Relaxed structures: Ba3Zr on amorphous ZrO2

The learned potential PET-MAD made the oxide and the electrode by melting and quenching. DFT then relaxed the atoms toward forces of 0.1 eV/Å.

A periodic stack of oxide and electrode (Ba17O84Zr48), relaxed in r2SCAN:
149
Lattice="10.5 0 0 0 10.5 0 0 0 25.8671" pbc="T T T"
O 1.055 0.851 0.191
Zr 8.101 2.699 0.224
O 9.212 4.58 0.212
Zr 1.789 5.919 0.275
Zr 7.059 6.205 0.326
Zr 2.365 2.479 0.458
O 8.775 0.715 0.717
O 6.195 1.908 0.661
O 7.542 8.245 0.728
O 5.191 6.727 0.819
O 6.858 4.311 1.11
O 2.602 7.618 1.185
O 2.822 4.534 1.593
O 3.792 1.651 1.679
O 0.392 6.251 1.723
O 9.883 9.106 1.687
Zr 5.034 3.611 1.808
Zr 5.479 0.387 1.906
Zr 10.4 0.803 1.949
O 4.596 9.004 2.003
O 9.048 2.684 2.175
O 8.069 6.377 2.347
O 1.341 2.388 2.358
Zr 9.311 4.809 2.355
Zr 1.043 8.089 2.617
Zr 4.397 7.141 2.893
Zr 8.202 8.367 2.874
O 1.488 10.074 2.856
O 7.086 10.135 2.852
O 6.199 2.364 3.128
O 5.27 5.267 3.074
Zr 2.048 4.297 3.575
Zr 2.666 1.214 3.661
O 3.81 3.151 3.67
O 2.47 6.568 3.702
O 0.127 4.571 3.832
O 6.229 7.657 3.76
O 4.581 0.408 3.926
O 9.775 0.845 3.938
O 10.022 7.787 3.961
Zr 8.092 2.159 4.104
O 8.085 4.222 4.085
Zr 6.53 5.527 4.744
Zr 5.995 9.542 4.765
O 8.02 9.018 4.924
Zr 5.136 2.3 5.076
O 6.791 0.985 5.272
O 2.055 0.367 5.637
O 4.736 6.332 5.588
O 2.29 4.578 5.7
O 6.055 3.925 5.827
Zr 2.765 6.714 5.84
Zr 0.006 0.802 5.861
Zr 9.383 7.933 5.926
O 8.991 2.145 6.048
O 7.954 6.448 6.017
Zr 2.541 2.579 6.326
Ba 9.975 4.506 6.341
O 0.673 7.018 6.42
Zr 3.648 9.985 6.73
O 5.664 9.432 6.806
O 4.334 1.467 6.915
O 9.879 9.687 6.958
O 3.171 8.056 7.309
Ba 7.312 0.755 7.748
Ba 5.796 7.08 7.888
Ba 0.972 8.414 8.737
Ba 2.798 4.303 10.39
Ba 8.454 4.847 10.697
Ba 4.023 10.441 10.9
Zr 8.067 8.316 11.043
Zr 5.562 7.003 11.745
Ba 9.64 0.896 12.069
Zr 6.625 9.436 13.055
Ba 0.904 7.841 13.248
Zr 7.763 6.783 13.618
Ba 5.734 3.629 13.734
Ba 0.78 3.919 14.138
Zr 5.036 7.497 14.374
Ba 3.626 0.285 15.3
Ba 7.629 9.659 16.679
Ba 7.101 5.307 17.364
Ba 2.589 7.169 17.415
Ba 10.12 2.258 17.973
Ba 3.305 3.051 18.297
O 8.152 0.858 18.777
O 8.194 3.577 18.932
O 8.204 8.759 19.018
O 5.991 6.866 19.188
O 5.419 3.909 19.34
O 3.002 5.386 19.359
Zr 6.742 2.215 19.491
O 1.296 7.575 19.548
O 9.451 5.944 19.707
O 0.611 0.151 19.939
O 5.379 0.641 19.873
Zr 5.056 9.068 19.891
O 0.545 3.847 20.086
Zr 4.829 5.667 20.3
Zr 7.974 7.225 20.305
Zr 9.076 10.191 20.253
Zr 1.172 5.791 20.503
O 2.88 2.303 20.623
Zr 1.992 9.203 20.577
Zr 8.977 4.19 20.733
O 9.482 2.025 20.943
O 3.852 7.593 20.862
O 7.203 5.402 21.167
O 6.495 8.311 21.317
Zr 1.023 1.93 21.418
O 6.965 2.696 21.4
O 9.366 8.362 21.351
Zr 4.175 0.993 21.541
O 7.805 0.085 21.711
O 2.328 0.3 22.15
O 2.395 5.628 22.119
O 10.183 5.722 22.207
O 1.529 8.142 22.342
O 4.815 5.48 22.401
O 8.694 3.813 22.763
O 10.481 0.765 22.913
Zr 8.504 1.647 22.931
O 1.255 3.356 22.856
Zr 6.487 4.298 22.876
Zr 3.469 7.397 22.916
O 4.598 2.989 22.964
O 5.35 0.404 23.105
Zr 6.656 9.266 23.073
Zr 10.159 7.609 23.165
Zr 3.092 4.254 23.502
O 8.28 8.087 23.919
O 5.232 8.047 23.971
Zr 10.22 4.362 24.075
O 6.929 2.651 24.191
Zr 1.531 10.497 24.16
O 7.787 0.129 24.267
O 7.005 5.488 24.361
O 2.846 8.932 24.448
O 2.99 1.455 24.589
O 3.199 6.112 24.576
Zr 5.126 1.672 24.728
O 9.529 2.481 24.662
O 0.303 6.286 24.689
O 0.092 9.073 24.652
O 1.563 4.038 25.19
O 4.232 3.433 25.597
Zr 8.813 9.424 25.559
Zr 4.28 8.456 25.827
O 5.1 10.296 25.762

A periodic stack of oxide and electrode (Ba17O84Zr48), relaxed in r2SCAN:
149
Lattice="10.5 0 0 0 10.5 0 0 0 25.7375" pbc="T T T"
Zr 3.967 6.984 0.307
O 5.296 8.681 0.283
O 2.982 10.39 0.284
O 8.776 2.001 0.448
Zr 9.237 7.977 0.395
O 1.631 2.415 0.53
Zr 9.709 3.88 0.841
Zr 6.975 5.342 0.83
Zr 6.709 2.312 0.973
O 0.399 10.183 1.008
O 2.319 7.617 1.288
O 0.873 4.863 1.521
O 7.616 7.228 1.547
O 3.41 3.985 1.633
O 5.109 6.215 1.749
O 8.129 9.669 1.726
O 5.51 0.562 1.756
Zr 2.183 9.544 1.96
Zr 9.407 0.732 2.053
O 10.215 7.458 2.135
O 6.104 3.933 2.195
Zr 6.309 8.815 2.238
O 10.336 2.592 2.425
O 8.7 4.917 2.495
Zr 1.859 2.927 2.601
Zr 1.383 6.333 2.755
O 2.333 0.878 2.961
O 7.673 1.831 2.96
O 4.112 9.235 2.975
Zr 4.369 4.825 3.295
Zr 8.727 6.781 3.459
O 3.339 6.675 3.635
Zr 4.575 0.733 3.76
O 2.059 4.582 3.788
O 6.673 7.416 3.812
O 3.908 2.735 3.914
O 1.527 8.917 3.948
O 9.761 0.381 4.035
Zr 7.672 3.794 3.954
O 6.424 9.962 4.022
O 0.223 6.433 4.416
O 5.905 4.38 4.697
O 8.917 8.343 4.842
Zr 1.283 0.436 4.88
Zr 7.844 0.777 4.878
Zr 3.407 8.252 4.904
O 1.102 2.416 4.986
O 8.37 5.408 5.061
O 3.321 10.432 5.283
O 5.731 1.488 5.362
O 8.319 2.593 5.507
Zr 6.959 8.346 5.61
Zr 0.255 8.032 5.747
Zr 1.857 4.156 5.81
O 3.724 4.987 5.79
Zr 4.775 3.202 6.051
O 4.995 8.344 6.171
O 2.167 7.564 6.343
O 0.407 10.027 6.433
O 7.519 10.126 6.538
O 2.951 2.772 6.931
O 0.354 4.692 7.035
Zr 8.908 5.668 7.095
O 7.459 7.186 7.158
Ba 10.117 2.178 7.585
Ba 5.08 0.08 7.8
O 5.558 3.515 7.854
Ba 5.075 6.301 7.86
Ba 8.882 9.164 8.588
Ba 1.202 6.561 8.911
Zr 7.21 3.659 9.132
Ba 3.51 3.121 9.643
Zr 7.752 6.253 10.369
Zr 7.817 1.4 11.01
Zr 7 9.328 11.648
Zr 5.108 0.916 11.886
Ba 10.111 4.01 11.944
Zr 6.407 3.844 12.037
Ba 4.186 7.227 12.126
Ba 0.402 9.926 12.408
Ba 7.872 6.84 14.063
Ba 3.53 3.347 14.2
Ba 7.591 1.416 14.465
Ba 3.892 9.68 15.921
Ba 1.488 6.39 17.059
Ba 6.302 5.19 17.831
Ba 0.025 1.915 17.911
O 4.871 10.281 18.103
Ba 7.387 9.274 18.214
O 2.587 8.433 18.522
O 0.901 4.24 18.675
O 3.52 5.652 18.789
O 2.5 1.903 18.933
O 10.168 10.075 19.121
O 8.411 3.608 19.172
O 5.79 7.285 19.235
O 0.381 6.866 19.34
Zr 2.773 3.852 19.396
O 8.275 6.443 19.546
Zr 3.865 0.536 19.575
Zr 9.758 5.128 19.726
Zr 3.868 7.465 19.664
O 7.703 0.919 20.034
Zr 0.89 8.687 19.979
Zr 6.846 2.871 20.322
O 2.335 10.083 20.733
O 5.213 1.41 20.812
O 4.72 9.225 20.814
O 6.404 4.776 20.895
Zr 9.51 0.363 20.951
Zr 6.96 6.919 20.952
O 10.489 2.045 21.289
O 2.463 4.141 21.321
O 2.685 7.386 21.421
Zr 6.422 10.309 21.467
O 9.948 4.819 21.654
O 10.336 9.025 21.694
O 5.269 6.571 22.295
O 7.254 8.48 22.33
Zr 3.253 9.178 22.436
O 7.188 2.915 22.465
Zr 0.9 3.394 22.463
O 8.052 0.46 22.572
O 7.832 6.035 22.916
Zr 3.164 5.868 22.997
Zr 6.255 4.645 23.137
O 1.25 5.319 23.346
O 4.291 4.205 23.396
O 5.07 9.86 23.43
Zr 9.163 9.291 23.485
O 1.99 10.105 23.556
Zr 9.697 5.703 23.668
O 2.041 2.407 23.817
Zr 6.037 7.927 23.901
Zr 8.24 2.003 24.028
O 3.672 7.684 23.973
O 9.94 0.603 24.165
O 9.825 3.575 24.174
O 10.187 7.584 24.246
O 7.71 8.508 24.838
O 5.842 6.14 24.923
Zr 1.304 0.769 24.985
O 6.825 0.922 25.008
O 6.975 3.716 24.988
O 3.059 5.493 25.131
Zr 3.177 3.476 25.323
Zr 4.951 0.219 25.437
O 4.689 2.26 25.604
O 8.973 5.724 25.658
